Relaxed crystal structures

Ba2Mn2O5 (Imma), relaxed in r2SCAN:
{"group": "Imma", "cell": {"a": 5.725, "b": 16.058, "c": 5.731}, "sites": [["Ba", "8h", 0, 0.116, 0.4956], ["Mn", "4a", 0, 0, 0], ["Mn", "4e", 0, 0.25, 0.0436], ["O", "4c", 0.25, 0.25, 0.25], ["O", "8g", 0.25, 0.0042, 0.25], ["O", "8h", 0, 0.1387, 0.9613]]}

Mg2Mn3O7 (P-1), relaxed in r2SCAN:
{"group": "P-1", "cell": {"a": 6.035, "b": 6.382, "c": 7.745, "alpha": 113.96, "beta": 98, "gamma": 104.9}, "sites": [["Mg", "2i", 0.1606, 0.1612, 0.4338], ["Mg", "2i", 0.3196, 0.192, 0.0321], ["Mn", "2i", 0.085, 0.5829, 0.7294], ["Mn", "2i", 0.2274, 0.7115, 0.1447], ["Mn", "2i", 0.3602, 0.857, 0.5784], ["O", "2i", 0.0811, 0.7895, 0.376], ["O", "2i", 0.0974, 0.3723, 0.0896], ["O", "2i", 0.1677, 0.9174, 0.756], ["O", "2i", 0.2357, 0.5251, 0.5252], ["O", "2i", 0.3536, 0.6367, 0.9385], ["O", "2i", 0.352, 0.0645, 0.2317], ["O", "2i", 0.4629, 0.1827, 0.611]]}

Cu2Mn3O8 (C2/m), relaxed in HSE06:
{"group": "C2/m", "cell": {"a": 9.694, "b": 5.614, "c": 4.894, "beta": 101.37}, "sites": [["Cu", "4i", 0.2802, 0, 0.9318], ["Mn", "2a", 0, 0, 0], ["Mn", "4h", 0, 0.2585, 0.5], ["O", "4i", 0.0988, 0, 0.3638], ["O", "4i", 0.3976, 0, 0.6072], ["O", "8j", 0.1163, 0.2278, 0.8655]]}
